Relaxed surfaces of SnMgPd2 (Fm-3m)

Miller indices refer to the conventional cell with roughly a = 6.4 Å. A slab's termination, or an adsorbate's site, needn't be the most stable one. Unless it was free, the lattice is the bulk crystal's, which may come from another functional.

A (110) slab (7 Mg, 14 Pd and 7 Sn atoms), relaxed in r2SCAN:
28
Lattice="4.5541 0 0 0 6.4405 0 0 0 27.9823" pbc="T T F"
Sn 0 0 7.047
Mg 0 3.22 7.115
Pd 2.277 1.518 7.332
Pd 2.277 4.923 7.332
Pd 0 1.589 9.431
Sn 2.277 3.22 9.404
Pd 0 4.852 9.431
Mg 2.277 0 9.502
Sn 0 0 11.723
Pd 2.277 1.628 11.716
Mg 0 3.22 11.696
Pd 2.277 4.813 11.716
Mg 2.277 0 13.991
Pd 0 1.617 13.991
Sn 2.277 3.22 13.991
Pd 0 4.823 13.991
Sn 0 0 16.26
Pd 2.277 1.628 16.266
Mg 0 3.22 16.286
Pd 2.277 4.813 16.266
Mg 2.277 0 18.48
Pd 0 1.589 18.551
Sn 2.277 3.22 18.578
Pd 0 4.852 18.551
Pd 2.277 1.518 20.651
Pd 2.277 4.923 20.651
Sn 0 0 20.936
Mg 0 3.22 20.868

A (331) slab (14 Mg, 28 Pd and 14 Sn atoms), relaxed in r2SCAN:
56
Lattice="9.1082 0 0 2.2771 9.9254 0 0 0 24.6628" pbc="T T F"
Mg 4.557 3.014 7.447
Sn 6.834 9.794 7.81
Pd 2.354 1.383 7.88
Pd 6.76 1.371 7.889
Sn 2.277 9.907 7.931
Mg 2.295 6.789 8.536
Mg 6.82 6.792 8.53
Pd 4.539 8.442 8.451
Pd 9.124 8.427 8.471
Pd 4.562 5.254 9.039
Sn 6.899 3.743 9.139
Sn 2.221 3.739 9.173
Pd 9.116 5.345 9.169
Pd 9.108 2.155 9.65
Pd 4.547 1.958 9.876
Mg 2.267 0.502 10.292
Mg 6.835 0.491 10.3
Pd 2.285 8.808 10.541
Pd 6.819 8.849 10.518
Sn 4.554 7.305 10.864
Sn 9.106 7.334 10.913
Pd 2.28 5.764 11.244
Pd 6.826 5.765 11.188
Mg 4.549 4.182 11.505
Mg 9.112 4.192 11.568
Pd 2.281 2.741 11.833
Pd 6.825 2.743 11.79
Sn 9.107 1.086 12.244
Sn 4.555 1.003 12.419
Pd 4.551 9.274 12.83
Pd 9.114 9.272 12.873
Mg 6.828 7.823 13.095
Mg 2.282 7.833 13.157
Pd 4.551 6.251 13.419
Pd 9.113 6.25 13.474
Sn 2.277 4.71 13.799
Sn 6.834 4.681 13.75
Pd 4.546 3.207 14.122
Pd 9.12 3.166 14.145
Mg 2.287 1.587 14.371
Mg 6.827 1.599 14.363
Pd 9.115 0.132 14.787
Pd 6.832 9.86 15.013
Pd 6.824 6.67 15.494
Sn 4.61 8.276 15.49
Sn 9.04 8.272 15.524
Pd 2.269 6.761 15.624
Mg 4.536 5.226 16.127
Mg 9.119 5.223 16.133
Pd 2.292 3.573 16.211
Pd 6.815 3.588 16.192
Sn 4.554 2.108 16.732
Pd 2.2 0.706 16.783
Pd 6.903 0.718 16.774
Sn 9.105 2.221 16.853
Mg 2.274 9.001 17.216

A (111) slab (8 Mg, 16 Pd and 8 Sn atoms), relaxed in r2SCAN:
32
Lattice="4.5541 0 0 0 7.8879 0 0 0 29.1936" pbc="T T F"
Mg 0 2.605 7.386
Pd 2.277 1.379 8.305
Pd 0 5.215 8.386
Sn 2.277 3.978 8.92
Sn 0 7.861 8.879
Pd 2.277 6.599 9.856
Pd 0 2.62 10.062
Mg 2.277 1.311 10.921
Mg 0 5.264 10.958
Pd 0 7.883 11.728
Pd 2.277 3.943 11.76
Sn 2.277 6.573 12.69
Sn 0 2.627 12.775
Pd 2.277 1.302 13.672
Pd 0 5.265 13.706
Mg 2.277 3.947 14.605
Mg 0 7.885 14.588
Pd 0 2.642 15.522
Pd 2.277 6.567 15.487
Sn 2.277 1.317 16.418
Sn 0 5.259 16.504
Pd 0 0.001 17.434
Pd 2.277 3.949 17.466
Mg 2.277 6.568 18.235
Mg 0 2.633 18.273
Pd 2.277 1.324 19.131
Pd 0 5.233 19.338
Sn 2.277 3.971 20.314
Sn 0 7.854 20.274
Pd 2.277 6.617 20.808
Pd 0 2.565 20.888
Mg 2.277 1.339 21.807

A (211) slab (8 Mg, 16 Pd and 8 Sn atoms), relaxed in r2SCAN:
32
Lattice="4.5541 0 0 0 11.1552 0 0 0 23.5226" pbc="T T F"
Sn 0 0.047 7.198
Mg 0 5.53 7.253
Pd 0 2.779 7.421
Pd 0 8.493 7.482
Sn 2.277 7.398 8.278
Mg 2.277 1.837 8.376
Pd 2.277 4.628 8.495
Pd 2.277 10.19 8.465
Sn 0 3.709 9.84
Pd 0 6.522 9.819
Pd 0 0.909 9.889
Mg 0 9.324 9.905
Mg 2.277 5.544 11.049
Pd 2.277 8.236 10.999
Pd 2.277 2.741 11.095
Sn 2.277 11.093 11.069
Pd 0 4.695 12.428
Mg 0 1.893 12.474
Sn 0 7.499 12.454
Pd 0 10.356 12.524
Pd 2.277 6.528 13.634
Mg 2.277 9.268 13.618
Pd 2.277 0.915 13.703
Sn 2.277 3.727 13.682
Pd 0 2.809 15.028
Mg 0 5.599 15.146
Pd 0 8.402 15.058
Sn 0 0.039 15.245
Pd 2.277 10.1 16.04
Pd 2.277 4.658 16.102
Mg 2.277 1.907 16.27
Sn 2.277 7.39 16.324
